Relaxed surfaces of Mn2GeSe4 (Pnma)

Miller indices refer to the conventional cell with roughly a = 13.3 Å, b = 7.8 Å, c = 6.3 Å. A slab's termination, or an adsorbate's site, needn't be the most stable one. Unless it was free, the lattice is the bulk crystal's, which may come from another functional.

A (121) slab (16 Ge, 32 Mn and 64 Se atoms, net moment 4 μB), relaxed in r2SCAN+rVV10:
112
Lattice="14.6977 0 0 -5.4007 13.7494 0 0 0 27.4553" pbc="T T F"
Se 1.535 7.945 7.209
Se -4.291 12.892 7.51
Se 13.303 2.217 7.692
Se -1.816 6.192 7.762
Ge 2.481 13.656 7.875
Se 4.937 13.512 8.179
Se 7.978 6.743 8.257
Se 9.682 3.623 8.383
Ge -0.176 7.636 8.738
Ge 0.124 0.784 8.818
Mn 10.548 5.893 8.783
Se 7.21 10.753 8.784
Mn 2.984 6.744 8.851
Mn -0.466 4.281 8.96
Mn 7.425 4.335 9.079
Mn 4.69 11.283 9.142
Se 2.245 11.482 9.081
Mn -2.845 11.608 9.062
Se 4.727 4.741 9.259
Se 6.793 1.894 9.421
Mn 11.357 1.77 9.539
Ge 6.942 8.498 9.506
Se 4.536 8.696 9.472
Se 1.605 2.464 9.759
Se -1.089 9.624 9.794
Mn 4.174 2.036 9.952
Se 0.972 6.162 10.307
Se -1.239 13.184 10.347
Se 13.418 0.216 10.704
Se 12.818 3.735 11.024
Se 10.671 7.041 11.012
Se -4.245 10.974 11.126
Mn 0.673 11.28 11.208
Mn 7.865 11.42 11.353
Ge 5.225 4.818 11.621
Se 7.598 4.797 11.645
Se 5.207 11.581 11.66
Se 7.397 8.701 11.845
Se 10.036 1.713 11.918
Mn 0.079 2.122 11.976
Mn 7.379 2.104 11.975
Mn -2.525 9.083 12.022
Mn 4.731 9.014 12.155
Ge -2.69 12.488 12.154
Ge 12.085 5.581 12.263
Se 4.712 2.621 12.397
Se 2.008 9.297 12.383
Se 1.716 13.274 12.646
Ge 4.089 13.315 12.745
Se 4.12 6.515 12.77
Mn 1.394 6.666 12.9
Mn 8.816 6.738 12.929
Se -1.146 7.179 13.24
Se 1.658 0.448 13.324
Se -1.25 11.042 13.333
Se 1.354 4.055 13.407
Se 10.643 4.982 14.048
Se 10.339 8.589 14.131
Se 7.846 11.744 14.122
Se 13.143 1.858 14.215
Mn 3.181 2.299 14.526
Mn 10.604 2.371 14.555
Se 7.877 2.522 14.685
Ge 2.508 9.472 14.71
Se 4.88 9.512 14.809
Se 7.286 6.416 15.058
Se 4.589 13.49 15.073
Ge -0.088 3.456 15.192
Mn 7.267 0.023 15.301
Ge 9.286 10.299 15.302
Mn 9.122 13.704 15.433
Mn 4.618 6.933 15.48
Mn 11.918 6.915 15.48
Se 1.962 7.324 15.537
Se 4.6 0.336 15.61
Se 4.399 4.24 15.811
Ge 6.773 4.219 15.834
Se 1.39 11.206 15.796
Mn -1.268 11.366 16.102
Mn 5.923 11.506 16.247
Se -3.856 11.812 16.329
Se 1.327 1.996 16.444
Se -0.82 5.302 16.431
Se -1.42 8.821 16.751
Se 11.026 2.875 17.148
Se 7.836 9.602 17.109
Mn 7.824 7.001 17.504
Se 10.392 6.573 17.697
Se 7.686 13.162 17.661
Ge 5.056 0.539 17.95
Mn 0.64 7.267 17.916
Se 7.461 0.341 17.983
Se 5.204 7.143 18.035
Se 7.271 4.296 18.197
Mn 1.907 11.504 18.313
Mn 4.572 4.702 18.376
Mn 9.442 11.178 18.393
Se 4.352 11.304 18.374
Mn 12.464 4.756 18.495
Mn 9.013 2.293 18.604
Ge -2.824 8.253 18.637
Ge 12.173 1.401 18.717
Mn 1.449 3.144 18.672
Se -0.613 12.034 18.671
Se 2.315 5.413 19.073
Se 4.019 2.294 19.198
Se 1.66 9.275 19.277
Ge 4.115 9.131 19.58
Se -0.885 2.845 19.694
Se -1.305 6.82 19.763
Se -3.81 9.894 19.945
Se 10.463 1.092 20.246

A (111) slab (12 Ge, 24 Mn and 48 Se atoms, net moment 1.9 μB), relaxed in r2SCAN+rVV10 with the first 33 atoms held:
84
Lattice="9.9573 0 0 3.9859 14.1469 0 0 0 28.1416" pbc="T T F"
Se 7.922 5.415 11.567
Ge 5.832 6.547 11.609
Se 6.467 8.839 11.623
Se 5.028 12.432 11.719
Se 9.333 1.939 11.843
Ge 7.119 13.322 12.42
Se 6.064 2.518 13.219
Se 2.901 9.611 13.164
Se 11.446 13.216 13.231
Se 4.354 5.868 13.286
Mn 3.504 3.307 13.454
Mn 5.46 10.365 13.496
Mn 0 0 13.562
Mn 8.483 3.782 13.628
Mn 1.993 7.073 13.562
Mn 10.439 10.84 13.671
Se 9.589 8.279 13.839
Se 2.498 0.931 13.894
Se 7.879 11.629 13.906
Se 11.042 4.536 13.96
Ge 6.825 0.825 14.704
Se 4.61 12.208 15.282
Se 8.915 1.714 15.405
Se 7.476 5.308 15.502
Ge 8.111 7.6 15.516
Se 6.021 8.732 15.557
Mn 4.979 6.232 15.852
Mn 6.972 13.306 15.852
Se 3.936 3.732 16.147
Ge 1.846 4.864 16.188
Se 2.481 7.156 16.202
Se 11 10.75 16.299
Se 5.347 0.257 16.422
Se 9.015 13.762 7.26
Ge 7.269 0.778 7.53
Se 7.159 10.947 8.433
Se 1.444 0.617 8.514
Se 8.162 7.481 8.52
Se 10.236 4.272 8.695
Mn 3.984 1.294 8.941
Se 3.778 9.959 9.033
Se 6.394 2.628 9.079
Mn 7.661 4.97 9.06
Mn 6.088 8.738 9.065
Mn 9.435 12.114 9.064
Mn 5.172 12.273 9.221
Se 11.708 13.223 9.324
Se 4.972 6.287 9.361
Mn 2.532 5.289 9.633
Ge 0.841 2.376 10.01
Se 3.025 3.084 10.776
Ge 12.291 9.394 10.841
Se 10.094 10.384 10.841
Se 8.684 13.855 10.819
Se 11.443 7.135 10.919
Mn 8.914 7.921 10.954
Mn 7.037 0.962 11.094
Ge 13.074 11.646 16.966
Se 10.222 4.222 17.718
Se 2.001 0.784 17.761
Se 8.81 7.861 17.8
Se 7.484 11.498 17.832
Mn 6.432 9.157 18.034
Mn 9.457 1.741 18.107
Mn 7.836 5.382 18.184
Mn 4.38 2.094 18.278
Mn 11.392 8.808 18.273
Mn 9.984 12.463 18.252
Se 12.447 13.504 18.331
Se 5.516 6.639 18.431
Se 3.96 9.898 18.375
Se 6.993 2.987 18.472
Ge 6.682 13.231 19.337
Se 8.816 14.141 19.913
Se 10.741 10.764 19.952
Mn 13.114 11.717 20.093
Se 3.276 3.655 20.197
Mn 10.89 4.564 20.156
Ge 4.021 5.928 20.222
Se 11.793 6.917 20.19
Se 9.954 2.298 20.631
Se 8.591 5.496 20.585
Ge 7.631 3.188 20.941
Se 5.312 12.589 21.079

A (111) slab (12 Ge, 24 Mn and 48 Se atoms, net moment 1.6 μB), relaxed in r2SCAN+rVV10 with the first 33 atoms held:
84
Lattice="9.9573 0 0 3.9859 14.1469 0 0 0 28.1416" pbc="T T F"
Se 7.922 5.415 11.567
Ge 5.832 6.547 11.609
Se 6.467 8.839 11.623
Se 5.028 12.432 11.719
Se 9.333 1.939 11.843
Ge 7.119 13.322 12.42
Se 6.064 2.518 13.219
Se 2.901 9.611 13.164
Se 11.446 13.216 13.231
Se 4.354 5.868 13.286
Mn 3.504 3.307 13.454
Mn 5.46 10.365 13.496
Mn 0 0 13.562
Mn 8.483 3.782 13.628
Mn 1.993 7.073 13.562
Mn 10.439 10.84 13.671
Se 9.589 8.279 13.839
Se 2.498 0.931 13.894
Se 7.879 11.629 13.906
Se 11.042 4.536 13.96
Ge 6.825 0.825 14.704
Se 4.61 12.208 15.282
Se 8.915 1.714 15.405
Se 7.476 5.308 15.502
Ge 8.111 7.6 15.516
Se 6.021 8.732 15.557
Mn 4.979 6.232 15.852
Mn 6.972 13.306 15.852
Se 3.936 3.732 16.147
Ge 1.846 4.864 16.188
Se 2.481 7.156 16.202
Se 11 10.75 16.299
Se 5.347 0.257 16.422
Se 9.016 13.771 7.261
Ge 7.271 0.783 7.53
Se 7.165 10.951 8.435
Se 1.452 0.616 8.518
Se 8.169 7.48 8.524
Se 10.238 4.272 8.696
Mn 3.989 1.299 8.944
Se 3.78 9.959 9.034
Se 6.393 2.629 9.086
Mn 7.665 4.974 9.062
Mn 6.092 8.738 9.063
Mn 9.438 12.118 9.062
Mn 5.173 12.272 9.221
Se 11.71 13.231 9.329
Se 4.972 6.285 9.361
Mn 2.533 5.291 9.635
Ge 0.843 2.376 10.01
Se 3.026 3.084 10.777
Ge 12.292 9.397 10.84
Se 10.095 10.387 10.84
Se 8.684 13.854 10.82
Se 11.444 7.136 10.924
Mn 8.914 7.926 10.961
Mn 7.035 0.965 11.098
Ge 13.065 11.653 16.964
Se 10.206 4.24 17.726
Se 1.998 0.795 17.751
Se 8.826 7.902 17.79
Se 7.484 11.521 17.837
Mn 6.45 9.171 18.03
Mn 9.437 1.754 18.101
Mn 7.825 5.389 18.235
Mn 4.413 2.076 18.277
Mn 11.373 8.823 18.264
Mn 9.974 12.462 18.298
Se 12.441 13.501 18.346
Se 5.529 6.651 18.437
Se 3.961 9.902 18.365
Se 6.978 2.947 18.5
Ge 6.671 13.254 19.341
Se 4.801 0.018 19.945
Se 10.77 10.736 19.98
Mn 13.116 11.697 20.083
Se 3.29 3.648 20.188
Mn 10.895 4.554 20.165
Ge 4 5.919 20.182
Se 11.79 6.916 20.188
Se 9.981 2.278 20.611
Se 8.63 5.487 20.664
Ge 7.668 3.18 20.949
Se 5.295 12.588 21.071

A (001) slab (8 Ge, 16 Mn and 32 Se atoms), relaxed in r2SCAN+rVV10 with the first 28 atoms held:
56
Lattice="7.711 0 0 0 13.2791 0 0 0 28.9137" pbc="T T F"
Se 5.783 5.651 11.294
Se 3.942 8.884 11.341
Se 7.624 8.884 11.341
Se 1.928 5.412 11.509
Ge 5.783 1.168 12.324
Mn 1.928 3.067 12.853
Mn 0 6.64 12.882
Mn 3.855 6.64 12.882
Mn 5.783 10.212 12.911
Ge 1.928 12.111 13.44
Se 5.783 7.867 14.255
Se 1.928 0.988 14.444
Se 0.087 4.395 14.423
Se 3.769 4.395 14.423
Se 1.928 7.628 14.47
Se 0.087 11.034 14.49
Se 3.769 11.034 14.49
Se 5.783 1.227 14.659
Ge 1.928 5.472 15.474
Mn 0 0 16.032
Mn 3.855 0 16.032
Mn 5.783 3.573 16.003
Mn 1.928 9.707 16.061
Ge 5.783 7.807 16.59
Se 1.928 12.052 17.405
Se 3.942 2.245 17.573
Se 7.624 2.245 17.573
Se 5.783 12.291 17.62
Ge 1.928 11.903 7.017
Se 1.928 0.827 8.301
Se 5.783 1.339 8.398
Se 0.179 10.836 8.471
Se 3.676 10.836 8.471
Mn 3.949 13.244 9.567
Mn 7.617 13.244 9.567
Ge 5.783 7.848 9.895
Mn 5.783 3.323 10.044
Mn 1.928 9.98 10.03
Se 1.928 12.277 11.135
Se 5.783 12.313 11.244
Se 3.868 2.206 11.357
Se 7.699 2.206 11.357
Se 3.867 8.846 17.557
Se 7.699 8.846 17.557
Se 5.783 5.674 17.67
Se 1.928 5.637 17.778
Mn 1.928 3.341 18.884
Mn 5.783 9.963 18.869
Ge 5.783 1.208 19.019
Mn 3.949 6.605 19.347
Mn 7.617 6.605 19.347
Se 0.18 4.198 20.443
Se 3.676 4.198 20.443
Se 5.783 7.979 20.516
Se 1.928 7.467 20.612
Ge 1.928 5.264 21.897

A (011) slab (12 Ge, 24 Mn and 48 Se atoms), relaxed in r2SCAN+rVV10:
84
Lattice="9.9573 0 0 0 13.2791 0 0 0 29.2292" pbc="T T F"
Se 9.619 7.722 6.98
Se 4.101 5.506 7.455
Mn 1.739 6.482 7.66
Se 6.163 8.94 8.534
Se 6.246 2.397 8.587
Se 0.933 4.253 8.734
Se 1.022 11.222 8.715
Ge 3.37 12.133 8.68
Mn 3.765 3.342 8.816
Ge 8.258 7.88 8.832
Mn 8.44 3.657 9.225
Mn 4.878 6.785 9.503
Se 7.714 12.292 9.569
Se 2.439 1.012 9.693
Se 7.326 5.799 9.76
Se 2.434 7.616 9.899
Mn 0.147 13.152 9.923
Ge 6.889 1.045 10.419
Ge 1.819 5.416 10.648
Mn 6.543 10.199 10.836
Se 8.986 8.85 10.911
Mn 1.56 9.859 10.944
Se 4.003 11.065 10.893
Se 9.044 1.957 11.018
Se 3.951 4.492 11.086
Se 5.573 7.83 11.943
Mn 3.132 13.267 12.043
Mn 7.929 6.697 12.129
Se 0.749 12.049 12.17
Se 5.432 1.218 12.271
Se 0.27 5.39 12.389
Se 2.105 2.197 13.436
Se 7.061 4.332 13.377
Se 7.048 11.031 13.391
Mn 9.559 3.037 13.509
Mn 4.495 3.53 13.497
Se 2.019 8.83 13.465
Ge 4.123 7.767 13.8
Ge 9.126 12.071 13.887
Se 8.438 7.598 14.54
Se 3.528 12.284 14.572
Mn 5.98 13.261 14.556
Se 8.484 0.959 14.686
Se 3.437 5.644 14.654
Mn 0.985 6.621 14.669
Ge 7.797 5.431 15.339
Ge 2.842 1.128 15.425
Mn 7.364 9.676 15.717
Mn 2.47 10.169 15.729
Se 4.946 2.191 15.76
Se 9.875 4.392 15.835
Se 4.86 8.837 15.79
Se 9.861 10.971 15.849
Se 6.695 12.029 16.836
Se 1.533 7.857 16.955
Mn 8.993 0.057 17.097
Se 6.216 5.409 17.056
Mn 3.833 6.627 17.182
Se 1.393 1.191 17.283
Se 3.014 11.131 18.14
Se 7.878 8.596 18.207
Se 7.937 2.21 18.315
Mn 5.405 3.219 18.281
Se 2.962 4.425 18.333
Mn 0.422 3.559 18.389
Ge 5.146 12.055 18.578
Ge 0.075 7.684 18.806
Se 4.531 0.976 19.327
Mn 6.818 6.512 19.303
Se 4.526 7.651 19.533
Se 9.597 12.439 19.466
Mn 2.088 0.144 19.723
Se 9.209 5.651 19.656
Mn 8.482 10.297 20
Ge 8.665 1.239 20.394
Mn 3.198 9.98 20.41
Se 5.944 4.582 20.51
Ge 3.595 5.493 20.546
Se 6.032 10.892 20.492
Se 0.718 9.036 20.638
Se 0.802 2.299 20.691
Mn 5.226 13.121 21.566
Se 2.864 12.144 21.772
Se 7.304 1.082 22.246

A (201) slab (12 Ge, 24 Mn and 48 Se atoms, net moment 2.4 μB), relaxed in r2SCAN+rVV10 with the first 39 atoms held:
84
Lattice="7.711 0 0 0 18.3054 0 0 0 28.6571" pbc="T T F"
Se 1.928 6.146 11.71
Se 1.928 15.281 11.729
Se 5.783 15.602 11.737
Se 5.783 6.171 12.031
Mn 1.928 8.749 11.987
Mn 0 4.336 12.182
Mn 3.855 4.336 12.182
Se 1.928 2.501 12.333
Mn 5.783 18.229 12.377
Se 1.928 11.376 12.626
Se 5.783 11.697 12.635
Se 5.783 2.526 12.654
Ge 5.783 13.952 13.39
Se 0.087 8.631 14.04
Se 3.769 8.631 14.04
Ge 1.928 0.937 14.068
Se 0.087 17.738 14.089
Se 3.769 17.738 14.089
Mn 1.928 15.694 14.314
Mn 0 11.321 14.467
Mn 3.855 11.321 14.467
Mn 5.783 6.948 14.62
Se 3.942 4.904 14.845
Se 7.624 4.904 14.845
Ge 5.783 3.399 14.866
Se 3.942 14.01 14.894
Se 7.624 14.01 14.894
Ge 1.928 8.69 15.543
Se 1.928 1.81 16.28
Se 1.928 10.945 16.299
Se 5.783 11.266 16.307
Se 5.783 1.835 16.601
Mn 1.928 4.413 16.557
Mn 0 0 16.752
Mn 3.855 0 16.752
Mn 5.783 13.892 16.947
Se 1.928 16.47 16.903
Se 5.783 7.361 17.205
Se 5.783 16.495 17.224
Se 1.928 10.381 7.172
Se 5.783 10.378 7.436
Se 1.928 7.035 7.752
Mn 0.041 8.858 7.889
Mn 3.815 8.858 7.889
Mn 1.928 12.9 7.921
Se 5.783 7.122 8.046
Se 1.928 15.495 8.019
Se 5.783 15.995 8.252
Ge 5.783 0.199 8.542
Se 0.153 3.735 9.466
Se 3.702 3.735 9.466
Ge 1.928 5.309 9.452
Se 3.868 12.946 9.615
Se 7.698 12.946 9.615
Mn 0.082 15.756 9.791
Mn 3.773 15.756 9.791
Mn 1.928 1.794 9.895
Mn 5.783 11.188 9.961
Se 3.892 0.082 10.26
Se 7.674 0.082 10.26
Ge 5.783 7.78 10.346
Se 3.94 9.266 10.457
Se 7.626 9.266 10.457
Ge 1.928 13.031 11.007
Se 1.928 7.051 17.267
Ge 5.783 9.619 17.956
Se 0.027 4.214 18.615
Se 3.829 4.214 18.615
Mn 1.928 11.671 18.707
Se 0.079 13.431 18.809
Se 3.776 13.431 18.809
Ge 1.928 14.929 18.768
Mn 5.783 2.535 19.002
Mn 3.903 6.781 19.102
Mn 7.663 6.781 19.102
Se 4.06 0.755 19.333
Se 7.506 0.755 19.333
Se 3.868 9.681 19.419
Se 7.698 9.681 19.419
Ge 5.783 17.256 19.664
Ge 1.928 4.011 20.329
Se 1.928 6.512 20.692
Se 5.783 6.569 20.878
Mn 5.783 8.96 20.896

A (111) slab (12 Ge, 24 Mn and 48 Se atoms), relaxed in r2SCAN+rVV10 with the first 33 atoms held:
84
Lattice="9.9573 0 0 3.9859 14.1469 0 0 0 27.9218" pbc="T T F"
Se 8.596 13.89 11.5
Se 2.943 3.397 11.623
Se 11.462 6.991 11.719
Ge 12.097 9.282 11.733
Se 10.007 10.414 11.775
Mn 6.972 0.841 12.07
Mn 8.965 7.915 12.07
Se 7.922 5.415 12.364
Ge 5.832 6.547 12.406
Se 6.467 8.839 12.42
Se 5.028 12.432 12.517
Se 9.333 1.939 12.64
Ge 7.119 13.322 13.218
Se 6.064 2.518 14.016
Se 2.901 9.611 13.962
Se 11.446 13.216 14.028
Se 4.354 5.868 14.083
Mn 3.504 3.307 14.251
Mn 5.46 10.365 14.294
Mn 0 0 14.359
Mn 8.483 3.782 14.425
Mn 1.993 7.073 14.359
Mn 10.439 10.84 14.468
Se 9.589 8.279 14.636
Se 2.498 0.931 14.691
Se 7.879 11.629 14.703
Se 11.042 4.536 14.757
Ge 6.825 0.825 15.501
Se 4.61 12.208 16.079
Se 8.915 1.714 16.202
Se 7.476 5.308 16.299
Ge 8.111 7.6 16.313
Se 6.021 8.732 16.355
Ge 6.306 11.007 7.011
Se 5.352 8.69 7.34
Se 3.975 11.891 7.301
Se 2.144 7.267 7.727
Ge 9.9 8.247 7.69
Se 10.667 10.518 7.725
Mn 3.047 9.617 7.774
Mn 1.413 2.696 7.924
Se 3.633 3.576 8.036
Se 4.999 0.038 8.165
Ge 7.341 0.902 8.462
Se 1.434 0.702 9.447
Se 10.03 4.231 9.43
Se 8.44 7.51 9.495
Se 6.935 11.129 9.477
Mn 2.606 5.461 9.706
Mn 6.127 8.776 9.737
Mn 9.581 12.057 9.67
Mn 4.096 1.753 9.788
Mn 7.509 4.973 9.898
Mn 4.356 12.446 9.851
Se 5.168 6.342 10.103
Se 6.541 2.643 10.155
Se 3.724 9.912 10.208
Se 11.88 13.319 10.225
Ge 0.854 2.491 10.929
Mn 6.813 13.38 16.773
Se 3.871 3.807 17.037
Mn 4.99 6.243 16.991
Se 11.021 11.016 17.045
Ge 1.712 4.866 17.078
Se 2.426 7.179 17.105
Se 5.307 0.129 17.155
Ge 13.157 11.769 17.946
Se 7.475 11.555 18.527
Se 2.07 0.929 18.644
Se 8.925 7.871 18.575
Mn 11.291 9.007 18.622
Mn 9.27 1.747 18.719
Mn 4.744 1.973 18.874
Se 10.26 4.239 18.864
Mn 7.911 5.318 18.853
Mn 6.335 9.053 18.858
Mn 9.929 12.43 18.9
Se 3.798 9.858 19.212
Se 12.403 13.508 19.333
Se 7.09 3.05 19.444
Se 5.823 6.568 19.413
Se 10.276 10.468 20.305
Ge 6.664 13.266 20.293
Se 9.04 14.054 20.549

A (121) slab (16 Ge, 32 Mn and 64 Se atoms), relaxed in r2SCAN+rVV10 with the first 48 atoms held:
112
Lattice="14.6977 0 0 -5.4007 13.7494 0 0 0 26.6415" pbc="T T F"
Mn 3.24 2.327 10.973
Mn 10.564 2.371 11.002
Se 7.869 2.543 11.119
Ge 2.482 9.48 11.161
Se 4.861 9.495 11.171
Se 4.637 13.442 11.411
Se 7.337 6.47 11.555
Mn 0 0 11.725
Mn 7.349 0 11.725
Ge -0.056 3.434 11.723
Mn -2.7 6.875 11.725
Mn 4.649 6.875 11.725
Ge 9.353 10.315 11.727
Se 1.96 7.28 11.894
Se 4.66 0.308 12.038
Se 4.436 4.255 12.278
Ge 6.815 4.269 12.288
Se 1.428 11.206 12.33
Mn -1.267 11.379 12.447
Mn 6.057 11.422 12.477
Se -3.827 11.831 12.754
Se -1.003 5.202 12.92
Se 1.368 1.998 12.973
Se -1.333 8.776 13.117
Se 7.93 9.686 13.524
Se 10.63 2.714 13.668
Se 7.6 13.26 13.721
Se 10.424 6.631 13.888
Mn 0.54 7.04 14.165
Mn 7.864 7.083 14.194
Se 5.169 7.256 14.311
Ge 5.183 0.443 14.353
Se 7.561 0.458 14.363
Se 7.337 4.405 14.603
Se 4.637 11.182 14.747
Ge 12.053 1.278 14.919
Mn 4.649 4.712 14.917
Mn 11.997 4.712 14.917
Ge -2.756 8.147 14.915
Mn 1.948 11.587 14.917
Mn 9.297 11.587 14.917
Se -0.741 11.992 15.086
Se 1.96 5.02 15.23
Se 4.128 2.169 15.522
Se 1.736 8.967 15.471
Ge 4.114 8.982 15.48
Mn 1.433 2.342 15.639
Mn 8.757 2.385 15.669
Se 13.754 0.027 7.346
Se 13.135 3.767 7.291
Se 10.783 7.014 7.291
Se 10.238 10.873 7.497
Se 7.515 4.899 7.699
Se 5.282 11.614 7.773
Ge 5.147 4.744 7.883
Se 7.355 8.904 7.971
Mn 7.87 11.364 8.076
Ge -2.8 12.656 8.06
Se 10.023 1.797 8.372
Ge 12.157 5.48 8.525
Mn -0.257 2.02 8.616
Mn 7.448 2.523 8.625
Mn -2.979 9.021 8.602
Mn 4.957 9.136 8.628
Se 4.832 2.545 8.734
Se 1.973 9.397 8.845
Se 1.818 13.417 8.937
Se 4.083 6.621 9.04
Mn 8.691 6.871 9.017
Ge 4.236 13.34 9.042
Mn 1.433 6.641 9.47
Se -1.117 7.218 9.465
Mn 0.662 11.377 9.635
Se 1.548 0.544 9.66
Se 1.292 4.001 9.823
Se -1.753 11.021 9.767
Se 10.683 4.98 10.349
Se 10.198 8.464 10.598
Se 7.903 11.789 10.58
Se 13.074 1.91 10.804
Se -1.077 2.802 15.837
Se -3.602 9.998 16.043
Se -1.306 6.673 16.061
Se -4.086 13.482 16.293
Se 10.705 0.711 16.818
Se 8.349 7.441 16.874
Se 10.45 4.168 16.981
Mn 5.934 7.085 17.006
Se 7.714 11.244 17.176
Mn 5.164 11.821 17.171
Ge 2.361 5.122 17.599
Mn -2.095 11.591 17.624
Se 2.513 11.841 17.601
Se 4.779 5.045 17.704
Se 4.623 9.065 17.797
Se 7.165 2.167 17.907
Mn 4.549 2.189 18.017
Mn 12.255 2.693 18.025
Mn 1.64 9.326 18.014
Mn 9.576 9.441 18.039
Ge 9.138 12.982 18.116
Se 1.975 2.916 18.269
Ge 9.397 5.806 18.581
Mn -1.273 7.098 18.566
Se -0.758 9.558 18.671
Ge 1.449 13.718 18.758
Se 1.314 6.848 18.868
Se -0.918 13.563 18.943
Se 11.056 7.589 19.145
Se -1.756 4.686 19.295
Se 13.56 0.945 19.351
Se -4.186 11.448 19.351

A (201) slab (12 Ge, 24 Mn and 48 Se atoms, net moment 4 μB), relaxed in r2SCAN+rVV10:
84
Lattice="7.711 0 0 0 18.3054 0 0 0 27.9902" pbc="T T F"
Se 1.473 16.079 6.968
Se 5.509 16.487 7.593
Se 5.92 7.333 7.797
Se 2.327 7.75 7.867
Mn 3.19 17.426 8.026
Ge 5.877 9.785 8.159
Ge 1.713 14.693 8.778
Se 0.263 4.423 8.86
Se 3.524 13.109 8.882
Se 4.025 4.405 9.008
Se 7.694 13.093 9.004
Mn 5.613 14.474 9.07
Mn 0.329 7.074 9.253
Mn 4.006 7.049 9.455
Ge 5.826 17.646 9.65
Se 7.599 0.841 9.655
Mn 2.003 11.034 9.717
Se 3.895 0.756 9.753
Mn 6.061 3.036 9.798
Se 4.075 9.57 9.992
Se 7.679 9.569 9.96
Ge 2.084 4.341 10.356
Se 1.906 15.759 10.935
Se 2.053 6.563 11.248
Se 5.91 6.891 11.269
Se 5.769 15.836 11.281
Mn 1.814 0.179 11.419
Mn 3.771 13.985 11.646
Mn 7.707 13.984 11.637
Mn 5.863 9.503 11.909
Se 1.903 12.156 12.037
Se 1.928 2.766 12.122
Se 5.744 12.178 12.072
Se 5.796 3.1 12.303
Ge 5.751 5.382 13.04
Se 3.74 18.195 13.435
Se 0.03 18.264 13.456
Se 0.087 9.024 13.724
Se 3.777 9.033 13.715
Ge 1.932 10.527 13.723
Mn 1.921 6.989 13.8
Mn 3.856 2.586 13.966
Mn 0 2.711 14.024
Mn 5.777 16.613 14.19
Ge 5.787 13.075 14.267
Se 3.943 14.578 14.266
Se 7.633 14.569 14.275
Se 3.886 5.338 14.534
Se 7.595 5.407 14.555
Ge 1.895 18.22 14.95
Se 1.94 2.196 15.687
Se 5.783 2.53 15.868
Se 1.889 11.424 15.918
Se 5.759 11.446 15.953
Mn 2.008 14.099 16.082
Mn 7.626 9.617 16.344
Mn 3.851 9.618 16.353
Mn 5.669 5.117 16.571
Se 1.913 7.766 16.709
Se 2.055 16.711 16.721
Se 5.909 17.039 16.742
Se 5.761 7.843 17.055
Ge 5.939 0.956 17.634
Se 0.219 14.032 17.998
Se 3.824 14.033 18.031
Mn 2.206 2.261 18.192
Se 0.04 4.541 18.238
Se 3.744 4.456 18.335
Ge 1.97 5.956 18.34
Mn 5.858 12.568 18.273
Mn 0.15 16.553 18.535
Mn 4.185 16.528 18.737
Mn 1.757 9.128 18.92
Se 0.17 0.891 18.982
Se 3.839 10.509 18.986
Se 4.119 0.873 19.13
Se 7.379 10.493 19.108
Ge 5.569 8.909 19.212
Ge 2.022 13.817 19.831
Mn 7.045 6.176 19.964
Se 6.183 15.852 20.123
Se 2.065 16.269 20.193
Se 1.653 7.115 20.397
Se 5.329 7.523 21.022

A (100) slab (8 Ge, 16 Mn and 32 Se atoms), relaxed in r2SCAN+rVV10 with the first 30 atoms held:
56
Lattice="6.2999 0 0 0 7.711 0 0 0 40.3326" pbc="T T F"
Mn 0.029 1.928 13.274
Mn 3.179 5.783 13.78
Se 4.759 0.087 14.602
Se 4.759 3.769 14.602
Se 1.373 1.928 15.619
Ge 3.708 1.928 15.679
Se 1.588 5.783 15.858
Mn 0 0 16.847
Mn 0 3.855 16.847
Se 4.712 1.928 17.835
Ge 2.592 5.783 18.014
Se 4.927 5.783 18.074
Se 1.541 3.942 19.091
Se 1.541 7.624 19.091
Mn 3.121 1.928 19.914
Mn 6.271 5.783 20.419
Se 4.691 0.087 21.241
Se 4.691 3.769 21.241
Se 1.777 1.928 22.259
Ge 5.742 1.928 22.318
Se 1.562 5.783 22.498
Mn 3.15 0 23.486
Mn 3.15 3.855 23.486
Se 4.738 1.928 24.474
Ge 0.558 5.783 24.654
Se 4.523 5.783 24.713
Se 1.609 3.942 25.731
Se 1.609 7.624 25.731
Mn 0.029 1.928 26.553
Mn 3.179 5.783 27.059
Se 4.553 0.146 7.892
Se 4.553 3.71 7.892
Se 1.646 1.928 8.753
Mn 5.386 5.783 8.864
Ge 5.651 1.928 9.023
Se 1.56 5.783 9.279
Mn 3.031 0.15 10.076
Mn 3.031 3.706 10.076
Se 4.684 1.928 11.212
Se 4.577 5.783 11.368
Ge 0.636 5.783 11.488
Se 1.661 3.907 12.479
Se 1.661 7.659 12.479
Se 4.811 0.052 27.853
Se 4.811 3.804 27.853
Ge 3.785 1.928 28.845
Se 1.427 1.928 28.964
Se 1.534 5.783 29.12
Mn 6.18 4.005 30.257
Mn 6.18 7.561 30.257
Se 4.709 1.928 31.054
Ge 2.501 5.783 31.31
Mn 2.235 1.928 31.469
Se 4.795 5.783 31.579
Se 1.403 4.001 32.44
Se 1.403 7.565 32.44
